Relaxed structures from a DFT study of Cu on Mo's site in free-standing monolayer 2H-MoSe2

They can include metastable forms and reference structures, such as a clean host or a free molecule. Learned potentials proposed many of the starting structures, and made any amorphous part.

A slab (CuMo35Se72, net moment 5 μB), relaxed in HSE06:
108
Lattice="19.6876 0 0 -9.8438 17.05 0 0 0 19" pbc="T T F"
Se 9.844 1.895 7.849
Se -1.642 4.774 7.832
Se 1.643 4.773 7.832
Se -3.283 7.586 7.848
Se 3.284 7.586 7.848
Se 6.564 7.577 7.849
Se 13.124 7.577 7.849
Se -4.916 10.414 7.848
Se -1.638 10.421 7.847
Se 1.638 10.421 7.847
Se 4.916 10.413 7.848
Se -6.531 13.241 7.832
Se 6.531 13.24 7.832
Se 0 13.258 7.847
Se -4.889 16.086 7.832
Se -1.633 16.1 7.848
Se 1.633 16.1 7.848
Se 4.889 16.085 7.831
Se 0 1.936 7.882
Se 3.282 1.895 7.86
Se 6.568 1.894 7.85
Se 13.121 1.894 7.85
Se 16.409 1.893 7.861
Se 4.925 4.74 7.85
Se 8.205 4.736 7.85
Se 11.484 4.736 7.85
Se 14.764 4.74 7.85
Se 0 7.591 7.85
Se 9.844 7.577 7.85
Se 8.201 10.415 7.85
Se 11.487 10.415 7.85
Se -3.27 13.254 7.85
Se 3.27 13.254 7.85
Se 9.844 13.261 7.86
Se -8.168 16.083 7.883
Se 8.167 16.081 7.881
Cu 0 0.001 9.5
Mo 9.844 0.001 9.5
Mo 4.931 2.847 9.5
Mo 8.207 2.841 9.5
Mo 11.483 2.841 9.5
Mo 14.758 2.846 9.5
Mo -1.666 2.92 9.5
Mo 1.668 2.919 9.5
Mo -3.281 5.697 9.5
Mo 0.001 5.699 9.5
Mo 3.283 5.697 9.5
Mo 6.564 5.686 9.5
Mo 9.845 5.683 9.5
Mo 13.125 5.686 9.5
Mo -4.923 8.525 9.5
Mo -1.642 8.532 9.5
Mo 1.643 8.532 9.5
Mo 4.923 8.524 9.5
Mo 8.202 8.523 9.5
Mo 11.486 8.523 9.5
Mo -6.551 11.36 9.5
Mo -3.276 11.361 9.5
Mo 0 11.367 9.5
Mo 3.276 11.361 9.5
Mo 6.551 11.359 9.5
Mo 9.844 11.357 9.5
Mo -8.15 14.147 9.5
Mo 8.149 14.146 9.5
Mo -4.908 14.201 9.5
Mo -1.633 14.206 9.5
Mo 1.634 14.206 9.5
Mo 4.908 14.2 9.5
Mo -6.482 17.035 9.501
Mo -3.269 17.044 9.5
Mo 3.27 17.043 9.5
Mo 6.482 17.032 9.5
Se 0 1.936 11.119
Se 3.282 1.895 11.14
Se 13.121 1.894 11.15
Se 16.409 1.893 11.139
Se 8.205 4.736 11.15
Se 11.484 4.736 11.15
Se 14.764 4.74 11.15
Se 9.844 7.577 11.15
Se 11.487 10.415 11.15
Se 9.844 13.261 11.14
Se -8.169 16.084 11.117
Se 8.167 16.081 11.119
Se 6.568 1.894 11.15
Se 9.845 1.895 11.151
Se 4.925 4.741 11.15
Se -1.642 4.774 11.169
Se 1.643 4.773 11.168
Se -3.283 7.586 11.152
Se 0 7.591 11.15
Se 3.284 7.586 11.152
Se 6.564 7.577 11.152
Se 13.125 7.577 11.152
Se -4.916 10.414 11.152
Se -1.638 10.421 11.153
Se 1.638 10.421 11.153
Se 4.916 10.413 11.152
Se 8.2 10.415 11.15
Se -6.531 13.241 11.168
Se 6.531 13.24 11.168
Se -3.27 13.254 11.15
Se 0 13.258 11.153
Se 3.27 13.254 11.15
Se -4.889 16.086 11.168
Se -1.632 16.1 11.152
Se 1.633 16.1 11.152
Se 4.889 16.085 11.168

A slab (CuMo35Se72, net moment 1 μB), relaxed in HSE06:
108
Lattice="19.6876 0 0 -9.8438 17.05 0 0 0 19" pbc="T T F"
Se 8.066 16.021 7.701
Se 16.414 1.925 7.845
Se 6.53 13.221 7.824
Se 4.867 16.089 7.818
Se 6.539 1.893 7.917
Se 9.828 1.895 7.884
Se 13.109 1.897 7.858
Se 4.91 4.716 7.918
Se 8.191 4.729 7.894
Se 11.476 4.738 7.874
Se -1.634 4.782 7.882
Se 1.642 4.754 7.917
Se 14.763 4.751 7.87
Se -3.28 7.591 7.878
Se 0.004 7.588 7.897
Se 3.281 7.575 7.897
Se 6.557 7.565 7.887
Se 9.841 7.571 7.877
Se 13.124 7.578 7.874
Se -4.912 10.415 7.881
Se -1.638 10.421 7.883
Se 1.637 10.416 7.88
Se 4.913 10.405 7.87
Se 8.2 10.405 7.865
Se 11.494 10.412 7.876
Se -6.524 13.247 7.89
Se 3.261 13.247 7.857
Se -3.272 13.258 7.898
Se -0.005 13.257 7.879
Se 9.877 13.253 7.859
Se -4.907 16.092 7.918
Se -1.643 16.102 7.895
Se 1.622 16.099 7.867
Se -0.01 1.89 8.027
Se 3.235 1.867 7.993
Se -8.201 16.086 8.007
Mo 8.179 14.184 9.431
Mo 6.528 17.038 9.42
Mo 9.847 -0.001 9.534
Mo 8.199 2.838 9.548
Mo 11.479 2.842 9.522
Mo 14.754 2.842 9.503
Mo -3.288 5.705 9.531
Mo 6.558 5.681 9.55
Mo 9.841 5.681 9.531
Mo 13.12 5.685 9.523
Mo -4.923 8.524 9.529
Mo -1.643 8.534 9.538
Mo 1.643 8.536 9.544
Mo 4.924 8.527 9.537
Mo 8.201 8.52 9.527
Mo 11.484 8.52 9.526
Mo -6.547 11.35 9.537
Mo -3.274 11.359 9.539
Mo 0.003 11.367 9.534
Mo 3.28 11.366 9.522
Mo 6.554 11.354 9.511
Mo 9.839 11.356 9.514
Mo -1.629 14.204 9.543
Mo 1.64 14.206 9.52
Mo 4.912 14.202 9.482
Mo 3.266 17.048 9.505
Mo 4.917 2.838 9.589
Mo 1.614 2.934 9.626
Mo 17.993 2.929 9.553
Mo 0.001 5.709 9.562
Mo 3.284 5.698 9.565
Mo -8.155 14.122 9.566
Mo -4.897 14.195 9.564
Mo -6.493 16.979 9.629
Mo -3.266 17.044 9.564
Cu 0.421 0.232 9.77
Se 8.319 16.175 10.975
Se 16.39 1.858 11.134
Se 6.569 13.28 11.131
Se 9.806 13.264 11.149
Se 4.942 16.101 11.126
Se 3.272 1.89 11.245
Se 6.576 1.892 11.217
Se 9.854 1.894 11.185
Se 13.125 1.889 11.161
Se 4.927 4.747 11.218
Se 8.209 4.738 11.192
Se 11.485 4.733 11.175
Se 14.757 4.728 11.167
Se -1.666 4.791 11.217
Se 1.647 4.823 11.249
Se -3.29 7.589 11.186
Se -0.004 7.609 11.199
Se 3.289 7.605 11.2
Se 6.567 7.585 11.188
Se 9.843 7.577 11.178
Se 13.121 7.573 11.177
Se -4.914 10.404 11.188
Se -1.634 10.422 11.19
Se 1.648 10.433 11.186
Se 4.925 10.431 11.177
Se 8.197 10.42 11.169
Se 11.476 10.413 11.174
Se -6.522 13.208 11.223
Se -3.253 13.241 11.2
Se 0.017 13.26 11.185
Se 3.293 13.268 11.16
Se -1.611 16.096 11.198
Se 1.653 16.099 11.173
Se -0.023 2.068 11.299
Se -8.06 15.996 11.294
Se -4.838 16.064 11.25

A slab (CuMo35Se72, net moment 3 μB), relaxed in HSE06:
108
Lattice="19.6876 0 0 -9.8438 17.05 0 0 0 19" pbc="T T F"
Se 8.015 15.993 7.728
Se 6.496 13.203 7.828
Se 4.838 16.074 7.828
Se 6.568 1.901 7.916
Se 9.844 1.898 7.888
Se 13.124 1.896 7.871
Se 16.434 1.891 7.88
Se 4.93 4.737 7.916
Se 8.208 4.739 7.896
Se 11.491 4.74 7.883
Se 14.777 4.741 7.882
Se -1.618 4.763 7.882
Se 1.647 4.751 7.909
Se -3.279 7.58 7.89
Se 0.002 7.578 7.903
Se 3.281 7.574 7.896
Se 6.566 7.576 7.888
Se 9.851 7.581 7.883
Se 13.129 7.58 7.882
Se -4.919 10.42 7.89
Se -1.646 10.416 7.888
Se 1.625 10.408 7.882
Se 4.902 10.398 7.872
Se 8.204 10.417 7.871
Se 11.494 10.426 7.883
Se 3.24 13.237 7.86
Se -6.528 13.266 7.883
Se -3.28 13.262 7.903
Se -0.017 13.253 7.882
Se 9.855 13.286 7.881
Se -4.908 16.1 7.91
Se -1.644 16.104 7.896
Se 1.612 16.096 7.872
Se 3.291 1.899 7.974
Se 0.015 1.82 8.075
Se -8.26 16.15 8.073
Mo 9.843 0.001 9.538
Mo 8.219 2.846 9.55
Mo 11.491 2.842 9.53
Mo 14.768 2.837 9.519
Mo -3.272 5.688 9.542
Mo 9.854 5.689 9.536
Mo 13.133 5.686 9.532
Mo -4.923 8.524 9.537
Mo -1.644 8.53 9.544
Mo 1.642 8.529 9.546
Mo 4.923 8.524 9.538
Mo 8.208 8.53 9.53
Mo 11.491 8.53 9.532
Mo 6.539 11.346 9.515
Mo -6.554 11.372 9.543
Mo -3.279 11.361 9.544
Mo -0.007 11.362 9.538
Mo 3.266 11.356 9.525
Mo 9.842 11.37 9.52
Mo -1.636 14.207 9.546
Mo 1.624 14.2 9.525
Mo 4.884 14.186 9.494
Mo 8.116 14.165 9.455
Mo 3.253 17.04 9.515
Mo 6.482 16.995 9.453
Mo -1.659 2.931 9.571
Mo 1.69 2.944 9.623
Mo 4.95 2.858 9.584
Mo 0.007 5.695 9.567
Mo 3.288 5.699 9.564
Mo 6.574 5.694 9.55
Mo -8.135 14.147 9.571
Mo -4.909 14.208 9.567
Mo -6.45 17.042 9.625
Mo -3.264 17.047 9.564
Cu 0.402 0.231 9.764
Se 8.189 16.093 11.043
Se 16.406 1.833 11.143
Se 9.791 13.29 11.144
Se 6.599 1.9 11.215
Se 9.864 1.896 11.19
Se 13.133 1.886 11.171
Se 8.222 4.747 11.195
Se 11.495 4.737 11.182
Se 14.769 4.723 11.179
Se -1.645 4.779 11.239
Se 4.945 4.764 11.215
Se -3.288 7.582 11.191
Se -0.002 7.601 11.201
Se 3.29 7.6 11.201
Se 6.574 7.594 11.19
Se 9.85 7.586 11.182
Se 13.125 7.577 11.185
Se -4.921 10.411 11.191
Se -1.641 10.419 11.196
Se 1.637 10.425 11.19
Se 4.913 10.42 11.18
Se 8.2 10.43 11.172
Se 11.475 10.427 11.18
Se -6.527 13.235 11.239
Se -3.262 13.247 11.202
Se 6.526 13.25 11.151
Se 0.003 13.255 11.19
Se 3.268 13.253 11.168
Se -1.617 16.099 11.201
Se 1.637 16.094 11.18
Se 4.895 16.077 11.15
Se 3.326 1.92 11.252
Se 0.019 2.01 11.272
Se 1.657 4.814 11.258
Se -8.093 16.062 11.271
Se -4.845 16.077 11.258

A slab (CuMo35Se72, net moment 3 μB), relaxed in HSE06:
108
Lattice="19.6876 0 0 -9.8438 17.05 0 0 0 19" pbc="T T F"
Se 9.849 1.894 7.848
Se 13.125 1.892 7.849
Se 4.929 4.74 7.849
Se 11.488 4.734 7.85
Se 14.768 4.737 7.849
Se -1.642 4.777 7.835
Se 1.649 4.792 7.826
Se -3.28 7.586 7.846
Se 0.002 7.596 7.848
Se 3.287 7.589 7.847
Se 6.567 7.575 7.848
Se 13.128 7.574 7.848
Se -4.91 10.409 7.847
Se -1.635 10.42 7.846
Se 1.64 10.421 7.846
Se 4.916 10.409 7.847
Se 8.203 10.411 7.849
Se -6.515 13.231 7.817
Se 6.519 13.226 7.826
Se 0.003 13.257 7.846
Se 3.268 13.251 7.849
Se -4.874 16.077 7.818
Se -1.626 16.099 7.847
Se 1.636 16.098 7.847
Se 4.888 16.084 7.835
Se 3.279 1.895 7.865
Se 6.571 1.892 7.852
Se 16.413 1.891 7.861
Se 0.017 1.975 7.858
Se 8.208 4.734 7.85
Se 9.848 7.574 7.85
Se 11.491 10.413 7.852
Se -3.264 13.252 7.852
Se 9.844 13.262 7.867
Se 8.148 16.049 7.861
Se -8.202 16.099 7.976
Mo 9.849 0 9.5
Cu 19.375 0.184 9.498
Mo 4.935 2.849 9.5
Mo 8.211 2.838 9.5
Mo 11.486 2.839 9.5
Mo 14.763 2.843 9.499
Mo -1.655 2.92 9.499
Mo 1.666 2.949 9.499
Mo -3.281 5.699 9.499
Mo 0.005 5.707 9.499
Mo 3.288 5.702 9.499
Mo 6.567 5.685 9.5
Mo 9.848 5.681 9.5
Mo 13.128 5.683 9.5
Mo -4.919 8.521 9.5
Mo -1.64 8.533 9.5
Mo 1.645 8.534 9.5
Mo 4.926 8.523 9.5
Mo 8.204 8.52 9.5
Mo 11.492 8.52 9.5
Mo -6.542 11.357 9.5
Mo -3.272 11.357 9.5
Mo 0.002 11.366 9.5
Mo 3.276 11.359 9.5
Mo 6.55 11.352 9.5
Mo 9.845 11.35 9.5
Mo -8.117 14.109 9.5
Mo 8.122 14.132 9.5
Mo -4.907 14.2 9.5
Mo -1.628 14.206 9.5
Mo 1.634 14.204 9.5
Mo 4.906 14.193 9.5
Mo -6.437 17.026 9.5
Mo -3.264 17.037 9.5
Mo 3.269 17.042 9.5
Mo 6.489 17.024 9.499
Se -8.199 16.098 11.027
Se 3.279 1.895 11.134
Se 6.571 1.892 11.148
Se 13.125 1.892 11.149
Se 16.413 1.891 11.137
Se 0.017 1.974 11.139
Se 8.208 4.734 11.149
Se 11.488 4.734 11.149
Se 14.768 4.737 11.149
Se 9.848 7.574 11.149
Se 11.492 10.413 11.148
Se -3.264 13.252 11.147
Se 9.843 13.262 11.133
Se 8.149 16.049 11.137
Se 9.849 1.894 11.151
Se 4.929 4.74 11.15
Se -1.642 4.777 11.163
Se 1.649 4.792 11.172
Se -3.28 7.585 11.153
Se 0.002 7.596 11.151
Se 3.287 7.589 11.152
Se 6.567 7.575 11.152
Se 13.128 7.574 11.151
Se -4.91 10.408 11.153
Se -1.635 10.42 11.154
Se 1.64 10.42 11.153
Se 4.916 10.409 11.152
Se 8.203 10.411 11.15
Se -6.515 13.231 11.183
Se 6.519 13.226 11.174
Se 0.003 13.257 11.154
Se 3.268 13.251 11.151
Se -4.874 16.077 11.182
Se -1.626 16.099 11.152
Se 1.636 16.098 11.152
Se 4.889 16.084 11.164

A slab (CuMo35Se72, charge -1, net moment 4 μB), relaxed in r2SCAN+rVV10:
108
Lattice="19.822 0 0 -9.911 17.1663 0 0 0 19" pbc="T T F"
Se 8.08 16.109 7.685
Se 6.548 13.297 7.81
Se 4.878 16.186 7.809
Se 6.598 1.907 7.914
Se 9.905 1.908 7.883
Se 13.214 1.908 7.861
Se 16.558 1.921 7.865
Se -1.634 4.802 7.883
Se 1.655 4.769 7.92
Se 4.951 4.758 7.914
Se 8.256 4.766 7.89
Se 11.565 4.77 7.875
Se 14.877 4.774 7.871
Se -3.298 7.637 7.879
Se 0.005 7.633 7.895
Se 3.301 7.623 7.892
Se 6.605 7.623 7.883
Se 9.914 7.629 7.875
Se 13.219 7.631 7.872
Se -4.946 10.49 7.878
Se -1.652 10.49 7.881
Se 1.64 10.481 7.877
Se 4.938 10.47 7.865
Se 8.26 10.489 7.861
Se 11.573 10.495 7.871
Se -6.569 13.349 7.884
Se -0.013 13.345 7.877
Se 3.267 13.33 7.851
Se -3.298 13.353 7.896
Se 9.944 13.377 7.865
Se -4.952 16.213 7.92
Se -1.658 16.212 7.892
Se 1.626 16.206 7.865
Se -0.005 1.873 8.025
Se 3.288 1.897 7.969
Se -8.288 16.223 8.023
Mo 8.188 14.271 9.427
Mo 6.542 17.119 9.426
Mo 11.568 2.859 9.528
Mo 14.87 2.857 9.513
Mo -3.301 5.738 9.539
Mo 9.916 5.724 9.535
Mo 13.221 5.723 9.528
Mo -4.953 8.584 9.533
Mo -1.652 8.591 9.543
Mo 1.653 8.59 9.547
Mo 4.953 8.583 9.539
Mo 8.261 8.587 9.528
Mo 11.567 8.586 9.528
Mo -6.591 11.437 9.539
Mo -3.296 11.439 9.543
Mo -0.003 11.442 9.538
Mo 3.293 11.437 9.525
Mo 6.588 11.429 9.511
Mo 9.91 11.449 9.514
Mo -1.644 14.302 9.548
Mo 1.641 14.298 9.525
Mo 4.926 14.288 9.484
Mo 0 17.163 9.539
Mo 3.281 17.156 9.511
Mo 1.673 2.928 9.627
Mo 4.965 2.866 9.589
Mo 8.266 2.862 9.552
Mo -1.662 2.953 9.572
Mo 0.002 5.744 9.568
Mo 3.308 5.74 9.568
Mo 6.612 5.726 9.552
Mo -8.186 14.249 9.573
Mo -4.935 14.295 9.568
Mo -6.538 17.149 9.627
Mo -3.285 17.16 9.568
Cu 0.405 0.231 9.795
Se 8.335 16.256 10.969
Se 16.526 1.849 11.141
Se 6.592 13.36 11.144
Se 9.866 13.385 11.142
Se 4.955 16.194 11.144
Se 6.632 1.908 11.225
Se 9.928 1.907 11.196
Se 13.226 1.897 11.173
Se -1.668 4.825 11.236
Se 4.969 4.788 11.225
Se 8.272 4.775 11.201
Se 11.572 4.767 11.185
Se 14.869 4.755 11.181
Se -3.31 7.639 11.196
Se 6.616 7.643 11.195
Se 9.915 7.637 11.185
Se 13.214 7.628 11.186
Se -0.001 7.656 11.211
Se 3.31 7.653 11.211
Se -4.949 10.479 11.196
Se -1.648 10.492 11.202
Se 1.653 10.499 11.197
Se 4.952 10.497 11.185
Se 8.257 10.504 11.173
Se 11.553 10.498 11.181
Se -6.566 13.308 11.236
Se -3.28 13.336 11.211
Se 0.009 13.347 11.197
Se 3.302 13.35 11.171
Se -1.628 16.205 11.211
Se 1.657 16.205 11.185
Se 3.324 1.918 11.264
Se -0.01 2.05 11.314
Se 1.663 4.834 11.254
Se -8.138 16.131 11.315
Se -4.891 16.188 11.255

A slab (CuMo35Se72, charge -1, net moment 2 μB), relaxed in r2SCAN+rVV10:
108
Lattice="19.822 0 0 -9.911 17.1663 0 0 0 19" pbc="T T F"
Se 8.084 16.112 7.657
Se 13.212 1.91 7.835
Se 16.558 1.925 7.839
Se 4.937 10.469 7.838
Se 8.26 10.487 7.836
Se 3.266 13.329 7.822
Se 6.549 13.296 7.778
Se 9.946 13.375 7.837
Se 1.624 16.207 7.837
Se 4.877 16.188 7.776
Se 6.59 1.908 7.9
Se 9.902 1.91 7.86
Se -1.635 4.808 7.867
Se 1.65 4.761 7.911
Se 4.947 4.753 7.9
Se 8.253 4.765 7.871
Se 11.564 4.771 7.853
Se 14.877 4.778 7.851
Se -3.3 7.638 7.859
Se 0.004 7.631 7.878
Se 3.299 7.621 7.871
Se 6.605 7.62 7.861
Se 9.914 7.629 7.854
Se 13.218 7.632 7.853
Se -4.946 10.49 7.859
Se -1.653 10.49 7.859
Se 1.639 10.48 7.852
Se 11.576 10.494 7.852
Se -6.565 13.346 7.868
Se -0.015 13.345 7.852
Se -3.3 13.354 7.877
Se -4.963 16.215 7.91
Se -1.662 16.213 7.871
Se 3.274 1.89 7.981
Se -0.018 1.828 8.08
Se -8.335 16.234 8.076
Mo 8.188 14.272 9.398
Mo 6.543 17.117 9.396
Mo 8.265 2.861 9.533
Mo 11.567 2.859 9.504
Mo 14.87 2.857 9.488
Mo -3.302 5.74 9.52
Mo 6.61 5.726 9.533
Mo 9.915 5.724 9.514
Mo 13.22 5.723 9.508
Mo -4.954 8.584 9.515
Mo -1.653 8.593 9.523
Mo 1.653 8.592 9.526
Mo 4.954 8.585 9.515
Mo 8.26 8.587 9.505
Mo 11.566 8.586 9.508
Mo -6.591 11.437 9.521
Mo -3.296 11.438 9.523
Mo -0.002 11.443 9.514
Mo 3.293 11.437 9.497
Mo 6.587 11.43 9.483
Mo 9.909 11.449 9.489
Mo -1.643 14.302 9.525
Mo 1.641 14.299 9.497
Mo 4.927 14.289 9.452
Mo 0 17.164 9.514
Mo 3.282 17.156 9.482
Mo 1.668 2.943 9.642
Mo 4.963 2.865 9.581
Mo -1.672 2.962 9.557
Mo 0.001 5.746 9.556
Mo 3.307 5.741 9.552
Mo -8.185 14.238 9.555
Mo -4.934 14.295 9.556
Mo -6.529 17.138 9.643
Mo -3.286 17.159 9.551
Cu 0.447 0.257 9.847
Se 8.345 16.262 10.931
Se 16.524 1.843 11.114
Se 13.227 1.896 11.147
Se 8.255 10.506 11.148
Se 3.304 13.352 11.141
Se 6.591 13.363 11.113
Se 9.859 13.386 11.116
Se 4.957 16.192 11.114
Se 6.635 1.907 11.21
Se 9.93 1.906 11.173
Se -1.67 4.827 11.225
Se 4.969 4.792 11.21
Se 8.272 4.776 11.182
Se 11.571 4.766 11.163
Se 14.867 4.752 11.161
Se -3.31 7.641 11.177
Se 6.616 7.646 11.174
Se 9.913 7.637 11.164
Se 13.213 7.628 11.167
Se -0.002 7.663 11.193
Se 3.312 7.658 11.19
Se -4.949 10.479 11.178
Se -1.646 10.494 11.181
Se 1.655 10.503 11.172
Se 4.952 10.501 11.159
Se 11.549 10.498 11.161
Se -6.567 13.308 11.224
Se -3.276 13.333 11.192
Se 0.012 13.348 11.172
Se -1.623 16.205 11.189
Se 1.659 16.205 11.158
Se 3.327 1.921 11.268
Se -0.01 2.092 11.343
Se 1.664 4.855 11.251
Se -8.106 16.114 11.341
Se -4.873 16.18 11.251

A slab (CuMo35Se72, charge -1), relaxed in r2SCAN+rVV10:
108
Lattice="19.822 0 0 -9.911 17.1663 0 0 0 19" pbc="T T F"
Se 8.152 16.145 7.661
Se 9.901 1.908 7.843
Se 13.206 1.906 7.819
Se 16.536 1.932 7.811
Se 11.565 4.772 7.838
Se 14.878 4.777 7.844
Se 6.603 7.619 7.845
Se 9.915 7.628 7.839
Se 13.22 7.632 7.842
Se -1.658 10.488 7.846
Se 1.639 10.482 7.836
Se 4.941 10.477 7.821
Se 8.254 10.481 7.821
Se 11.576 10.494 7.846
Se -0.014 13.345 7.836
Se 3.282 13.338 7.808
Se 6.581 13.317 7.773
Se 9.94 13.348 7.813
Se 1.633 16.206 7.82
Se 4.914 16.204 7.772
Se 6.588 1.906 7.888
Se -1.629 4.781 7.863
Se 1.647 4.756 7.889
Se 4.945 4.753 7.889
Se 8.252 4.764 7.856
Se -3.3 7.63 7.85
Se 0 7.623 7.868
Se 3.298 7.622 7.856
Se -4.954 10.494 7.851
Se -6.589 13.366 7.864
Se -3.311 13.355 7.868
Se -4.974 16.214 7.889
Se -1.662 16.211 7.855
Se 3.276 1.892 7.986
Se -0.008 1.776 8.105
Se -8.388 16.27 8.099
Mo 4.946 14.299 9.438
Mo 8.239 14.28 9.401
Mo 6.582 17.156 9.395
Mo 14.862 2.849 9.476
Mo 8.265 2.859 9.517
Mo 11.565 2.859 9.488
Mo 18.099 2.917 9.539
Mo -3.292 5.728 9.511
Mo 0.008 5.731 9.546
Mo 3.299 5.741 9.537
Mo 6.609 5.727 9.518
Mo 9.914 5.723 9.498
Mo 13.218 5.723 9.496
Mo -4.955 8.583 9.504
Mo -1.656 8.589 9.511
Mo 1.653 8.593 9.51
Mo 4.954 8.589 9.498
Mo 8.259 8.584 9.49
Mo 11.566 8.583 9.497
Mo -3.301 11.438 9.511
Mo -0.003 11.443 9.498
Mo 3.297 11.442 9.48
Mo 6.589 11.436 9.468
Mo 9.899 11.443 9.479
Mo -6.597 11.451 9.513
Mo 11.57 14.214 9.54
Mo -4.947 14.309 9.545
Mo -1.644 14.301 9.509
Mo 1.647 14.3 9.479
Mo -3.291 17.152 9.536
Mo 0.005 17.162 9.496
Mo 3.29 17.154 9.466
Mo 4.967 2.867 9.572
Mo 1.675 2.968 9.644
Mo -6.507 17.133 9.645
Cu 0.505 0.296 9.855
Se 8.418 16.301 10.898
Se 13.217 1.892 11.133
Se 16.499 1.857 11.126
Se 11.569 4.764 11.149
Se 14.864 4.751 11.147
Se 9.911 7.634 11.15
Se 4.953 10.507 11.142
Se 8.246 10.497 11.135
Se 11.548 10.494 11.148
Se 3.315 13.358 11.122
Se 6.608 13.372 11.098
Se 9.858 13.353 11.131
Se 1.666 16.203 11.14
Se 4.977 16.203 11.095
Se 6.639 1.903 11.195
Se 9.93 1.902 11.156
Se -1.661 4.789 11.209
Se 4.969 4.797 11.196
Se 8.272 4.774 11.165
Se -3.309 7.633 11.165
Se 6.612 7.646 11.157
Se 13.212 7.626 11.156
Se -0.003 7.658 11.176
Se 3.312 7.663 11.173
Se -4.955 10.484 11.166
Se -1.647 10.494 11.166
Se 1.656 10.506 11.155
Se -6.596 13.334 11.209
Se -3.282 13.336 11.175
Se 0.015 13.349 11.154
Se -1.619 16.203 11.171
Se 3.336 1.926 11.258
Se 0.014 2.077 11.339
Se 1.666 4.868 11.255
Se -8.114 16.145 11.332
Se -4.864 16.176 11.254

A slab (CuMo35Se72, charge -1, net moment 6 μB), relaxed in r2SCAN+rVV10:
108
Lattice="19.822 0 0 -9.911 17.1663 0 0 0 19" pbc="T T F"
Se 6.61 1.906 7.845
Se 9.916 1.91 7.843
Se 13.221 1.906 7.845
Se -1.647 4.836 7.81
Se 1.655 4.833 7.813
Se 4.956 4.77 7.845
Se 8.262 4.77 7.845
Se 11.569 4.77 7.846
Se 14.875 4.77 7.845
Se -3.301 7.644 7.842
Se 3.31 7.644 7.841
Se 6.612 7.631 7.843
Se 9.916 7.633 7.846
Se 13.219 7.631 7.843
Se 0.005 7.659 7.841
Se -4.941 10.484 7.842
Se -1.643 10.495 7.838
Se 1.651 10.495 7.838
Se 4.95 10.484 7.842
Se 8.262 10.496 7.845
Se 11.569 10.496 7.845
Se -6.546 13.321 7.81
Se -3.275 13.34 7.841
Se 0.004 13.348 7.838
Se 3.284 13.339 7.842
Se 6.555 13.322 7.811
Se -4.898 16.182 7.813
Se -1.636 16.21 7.841
Se 1.644 16.21 7.842
Se 4.905 16.181 7.811
Se 0.003 1.95 7.896
Se 3.285 1.896 7.873
Se 16.547 1.895 7.876
Se 9.915 13.381 7.875
Se -8.22 16.193 7.896
Se 8.23 16.195 7.897
Cu 0.006 0.003 9.501
Mo 9.915 0.002 9.5
Mo 4.964 2.866 9.499
Mo 8.264 2.86 9.5
Mo 11.567 2.86 9.5
Mo 14.866 2.866 9.5
Mo -1.652 3 9.5
Mo 1.661 2.992 9.5
Mo -3.296 5.745 9.5
Mo 3.305 5.744 9.5
Mo 6.609 5.726 9.5
Mo 9.915 5.724 9.5
Mo 13.222 5.726 9.5
Mo 0.004 5.762 9.5
Mo -4.95 8.585 9.5
Mo -1.649 8.6 9.5
Mo 1.658 8.6 9.5
Mo 4.959 8.585 9.5
Mo 8.261 8.586 9.5
Mo 11.57 8.586 9.5
Mo -6.583 11.439 9.5
Mo -3.287 11.437 9.5
Mo 0.004 11.446 9.5
Mo 3.296 11.437 9.5
Mo 6.593 11.439 9.5
Mo 9.916 11.44 9.5
Mo -8.138 14.235 9.5
Mo 8.149 14.237 9.5
Mo -4.919 14.288 9.5
Mo -1.634 14.301 9.5
Mo 1.642 14.301 9.5
Mo 4.927 14.288 9.5
Mo -6.488 17.108 9.5
Mo 6.493 17.104 9.5
Mo -3.284 17.155 9.5
Mo 3.293 17.155 9.5
Se 3.285 1.896 11.126
Se 16.547 1.896 11.125
Se 0.003 1.951 11.104
Se 9.916 13.381 11.125
Se -8.219 16.193 11.104
Se 8.23 16.195 11.104
Se 6.61 1.906 11.154
Se 9.915 1.91 11.157
Se 13.221 1.906 11.155
Se -1.647 4.836 11.19
Se 1.655 4.833 11.187
Se 4.956 4.77 11.154
Se 8.262 4.77 11.154
Se 11.569 4.77 11.155
Se 14.875 4.77 11.155
Se -3.301 7.644 11.158
Se 3.31 7.643 11.158
Se 6.612 7.631 11.157
Se 9.915 7.633 11.154
Se 13.219 7.631 11.158
Se 0.005 7.659 11.158
Se -4.941 10.484 11.158
Se -1.643 10.495 11.162
Se 1.651 10.495 11.162
Se 4.95 10.484 11.158
Se 8.262 10.496 11.155
Se 11.569 10.496 11.155
Se -6.545 13.321 11.19
Se -3.275 13.34 11.158
Se 0.004 13.348 11.162
Se 3.284 13.339 11.158
Se 6.555 13.322 11.189
Se -4.898 16.182 11.186
Se -1.636 16.21 11.158
Se 1.644 16.21 11.158
Se 4.904 16.181 11.189
